Relaxed structures from a DFT study of a stack of amorphous HfO2 and amorphous SiO2 between TiN(001) electrodes with 1.7 more O per nm²

They can include metastable forms and reference structures, such as a clean host or a free molecule. Learned potentials proposed many of the starting structures, and made any amorphous part.

A periodic cell (Hf35N65O122Si24Ti65), relaxed in r2SCAN:
311
Lattice="10.79 0 0 0 10.79 0 -0.2897 2.055 31.5144" pbc="T T T"
N 6.378 0.287 0.049
N 5.53 4.412 0.024
N 0.56 7.718 0.011
N 8.855 9.407 0.038
N 2.238 10.219 0.039
N 3.925 1.939 0.055
N 8.051 2.735 0.107
Ti 3.48 4.01 0.147
N 9.694 5.271 0.077
Ti 0.996 5.688 0.14
Ti 5.111 6.486 0.147
N 7.18 6.875 0.072
Ti 2.64 8.136 0.146
N 4.679 8.546 0.061
Ti 4.306 10.624 0.082
Ti 5.955 2.325 0.17
Ti 6.408 0.258 2.148
N 8.468 0.682 2.103
Ti 10.542 1.093 2.081
N 1.805 1.51 2.086
Ti 3.855 1.9 2.136
N 5.971 2.334 2.132
Ti 8.103 2.743 2.121
N 10.122 3.17 2.088
Ti 1.365 3.533 2.133
N 3.47 3.997 2.123
N 7.625 4.82 2.107
Ti 9.66 5.243 2.126
N 0.971 5.66 2.11
Ti 3.047 6.074 2.128
N 5.136 6.493 2.124
Ti 7.239 6.917 2.124
N 9.278 7.328 2.093
Ti 0.513 7.768 2.14
N 2.627 8.159 2.119
N 6.803 8.981 2.095
Ti 8.868 9.406 2.113
N 0.145 9.821 2.076
Ti 2.2 10.267 2.116
N 4.305 10.641 2.123
Ti 5.59 4.42 2.165
Ti 4.736 8.584 2.156
N 10.531 1.1 4.238
Ti 5.966 2.327 4.225
N 1.388 3.581 4.232
Ti 3.459 3.999 4.226
N 5.55 4.414 4.243
N 9.692 5.245 4.231
Ti 0.987 5.67 4.211
Ti 5.124 6.493 4.22
N 7.213 6.903 4.246
N 0.563 7.746 4.229
Ti 2.635 8.154 4.234
N 4.727 8.568 4.247
Ti 6.811 8.99 4.234
N 8.871 9.398 4.223
Ti 4.302 10.647 4.247
N 6.388 11.05 4.248
Ti 8.457 0.686 4.298
Ti 1.813 1.509 4.296
N 3.878 1.925 4.26
N 8.042 2.752 4.25
Ti 10.107 3.163 4.28
Ti 7.63 4.822 4.273
N 3.054 6.078 4.252
Ti 9.283 7.32 4.269
Ti 0.149 9.823 4.255
N 2.223 10.235 4.26
N 5.957 2.333 6.348
Ti 1.363 3.592 6.344
N 3.458 4.006 6.329
Ti 5.548 4.42 6.318
Ti 9.687 5.249 6.322
N 5.138 6.492 6.328
Ti 0.568 7.749 6.323
N 2.651 8.158 6.345
Ti 4.742 8.563 6.332
Ti 8.883 9.389 6.332
Ti 6.386 11.033 6.348
N 8.454 0.678 6.379
Ti 10.532 1.087 6.373
N 1.801 1.515 6.385
Ti 3.876 1.937 6.417
Ti 8.023 2.761 6.393
N 10.097 3.168 6.392
N 7.618 4.825 6.369
N 0.976 5.671 6.351
Ti 3.075 6.083 6.397
Ti 7.197 6.898 6.389
N 9.288 7.318 6.379
N 6.81 8.98 6.393
N 0.155 9.815 6.38
Ti 2.224 10.226 6.41
N 4.306 10.639 6.373
Ti 8.427 0.64 8.442
Ti 1.75 1.565 8.441
Ti 5.933 2.344 8.428
Ti 10.107 3.221 8.443
Ti 3.443 4.026 8.377
N 5.523 4.418 8.37
N 9.697 5.237 8.413
Ti 0.923 5.692 8.439
Ti 5.161 6.503 8.4
N 0.576 7.745 8.435
Ti 2.66 8.155 8.421
N 4.767 8.577 8.405
N 8.892 9.386 8.413
Ti 4.37 10.573 8.388
N 3.855 1.919 8.541
N 1.351 3.622 8.454
Ti 7.609 4.78 8.451
N 3.067 6.083 8.53
N 7.227 6.896 8.543
Ti 9.341 7.309 8.465
Ti 6.84 9.035 8.543
Ti 0.124 9.756 8.463
N 6.371 11.042 8.473
N 10.529 1.098 8.554
N 8.018 2.741 8.608
N 2.266 10.227 8.706
O 2.902 8.072 10.445
O 5.835 2.477 10.476
O 7.58 4.764 10.498
O 5.192 6.452 10.531
O 9.235 7.109 10.535
O 0.195 9.893 10.482
O 8.516 11.472 10.49
O 1.668 1.908 10.598
O 3.13 4.021 10.567
O 1.013 5.806 10.567
O 7.147 8.901 10.603
Hf 3.856 2.095 10.689
O 10.087 3.042 10.685
Hf 3.261 6.11 10.686
Hf 7.182 6.788 10.729
Hf 7.776 2.762 10.923
Hf 2.158 9.794 11.042
Hf 10.592 0.997 11.093
O 3.965 10.838 11.216
Hf 1.027 3.937 11.391
Hf 10.483 7.064 12.031
Hf 7.908 10.137 12.033
O 1.382 8.182 12.392
O 6.817 1.136 12.477
O 1.314 11.094 12.501
O 10.491 5.041 12.626
O 2.636 5.51 12.626
O 9.434 1.092 12.725
O 3.87 2.15 12.743
O 9.372 8.806 12.742
O 7.973 3.472 12.845
O 7.154 6.662 12.84
O 6.108 9.508 12.936
O 5.095 4.475 13.155
Hf 4.926 11.191 13.197
O 1.399 3.147 13.441
Hf 6.85 4.839 13.813
Hf 2.31 7.17 13.846
O 4.163 7.716 13.855
Hf 3.389 3.916 13.97
Hf 8.05 1.753 14.095
O 10.5 6.978 14.185
Hf 6.128 7.914 14.181
Hf 1.831 1.061 14.302
O 3.348 10.381 14.273
O 8.218 10.404 14.403
Hf 10.645 4.737 14.617
Hf 9.817 8.986 14.756
O 5.95 11.639 14.941
O 1.8 5.486 15.037
O 0.205 10.729 15.002
O 3.513 2.098 15.093
O 9.675 2.943 15.051
O 6.773 3.241 15.177
O 6.066 6.166 15.226
O 1.734 8.386 15.391
O 8.556 5.199 15.48
O 8.004 8.12 15.469
O 4.209 4.266 15.821
O 5.527 9.092 15.784
Hf 3.535 9.218 16.092
O 8.193 1.461 16.235
O 1.268 2.024 16.221
Hf 5.11 2.3 16.268
Hf 7.132 10.327 16.267
O 3.483 7.053 16.522
Hf 10.25 1.123 16.558
O -0.046 5.325 16.745
O 10.321 7.906 16.696
Hf 8.216 3.514 16.765
Hf 1.405 6.819 16.816
Hf 5.008 5.741 16.869
Hf 8.629 6.725 16.902
O 9.182 10.11 16.939
O 3.132 10.88 16.961
O 6.228 3.915 17.52
O 6.089 11.61 17.532
O 9.873 2.786 17.732
O 6.726 6.788 17.701
Hf 2.239 1.587 17.983
O 4.095 2.561 18.111
O 0.505 11.074 18.119
O 1.476 8.466 18.192
O 6.989 9.361 18.16
O 8.67 4.981 18.262
Hf 10.309 9.226 18.403
O 4.14 9 18.537
Hf 0.066 4.308 18.595
O 1.61 5.792 18.625
O 4.474 6.235 18.766
O 9.136 7.473 18.984
O 1.49 3.117 19.072
Hf 5.745 7.955 19.067
O 7.533 2.138 19.2
Hf 5.814 3.09 19.319
Hf 7.031 11.008 19.343
Hf 2.525 9.186 19.722
O 9.003 10.343 19.922
O 2.722 11.33 19.874
Hf 2.946 5.741 20.111
Hf 8.412 5.941 20.123
O 5.322 12.022 20.146
O 0.451 9.309 20.385
O 10.156 4.793 20.546
O 7.036 4.335 20.56
O 4.579 4.495 20.629
O 6.308 6.691 20.63
O 6.302 9.397 20.619
O 3.063 7.591 20.707
Si 3.915 11.713 20.898
Si 10.012 10.041 21.185
Si 5.881 5.248 21.284
O 1.725 5.128 21.569
O 4.132 10.264 21.637
O 3.732 2.151 21.932
O 10.573 11.333 21.94
Si 0.293 4.543 21.953
O 8.413 6.244 22.043
Si 5.68 9.828 22.044
O 0.372 2.974 22.297
O 9.293 9.078 22.275
O 6.523 11.14 22.515
O 5.75 5.205 22.875
Si 0.439 1.548 23.012
O 5.639 8.745 23.227
O 10.371 5.194 23.253
O 1.971 11.9 23.345
Si 3.361 1.9 23.52
O 6.564 2.803 23.505
Si 8.928 5.896 23.521
O 0.647 8.479 23.61
Si 9.819 8.658 23.765
Si 6.224 12.05 23.848
O 3.191 9.209 24.031
Si 6.41 4.32 24.082
O 4.62 11.863 24.132
O 7.877 4.958 24.339
O 9.129 7.302 24.288
O 10.488 12.213 24.44
O 3.19 3.202 24.455
Si 4.618 8.573 24.472
Si 1.76 8.895 24.717
O 4.338 7.014 24.793
O 9.541 9.817 24.846
O 7.091 11.487 25.046
O 5.41 4.272 25.359
Si -0.222 10.925 25.45
O 1.243 10.221 25.462
Si 3.86 3.927 25.765
O 1.964 7.668 25.76
O 5.143 9.204 25.868
Si 3.299 6.797 26.046
O 2.977 5.244 26.068
Si 7.164 11.586 26.672
O 10.253 11.361 26.938
O 7.876 2.214 26.962
O 7.872 10.212 27.15
O 3.768 3.13 27.153
O 5.63 11.735 27.188
O 4.01 7.38 27.39
Si 4.923 8.733 27.434
O 8.212 4.814 27.591
O 8.673 7.503 27.613
O 1.704 12.451 27.632
O 10.185 3.02 27.827
Si 8.584 3.272 27.978
Si 0.124 12.374 28.025
Si 7.911 8.887 28.113
O 6.322 8.476 28.155
O 4.166 9.9 28.287
Si 2.834 2.558 28.366
Si 8.535 6.127 28.529
Si 5.002 11.283 28.612
O 3.93 12.4 29.206
O 2.093 3.526 29.4
O 9.798 5.645 29.443
O 8.091 2.915 29.471
O 8.672 9.293 29.473
O -0.082 11.807 29.497
O 7.337 6.502 29.559
O 6.238 11.062 29.583
Ti 8.145 2.767 31.29
Ti 1.609 3.577 31.268
Ti 9.886 5.268 31.269
Ti 8.951 9.351 31.286
Ti -0.138 11.848 31.341
Ti 7.286 6.845 31.368
Ti 6.499 11.061 31.444
N 10.268 3.186 31.508
N 1.128 5.639 31.507
N 2.763 8.13 31.495
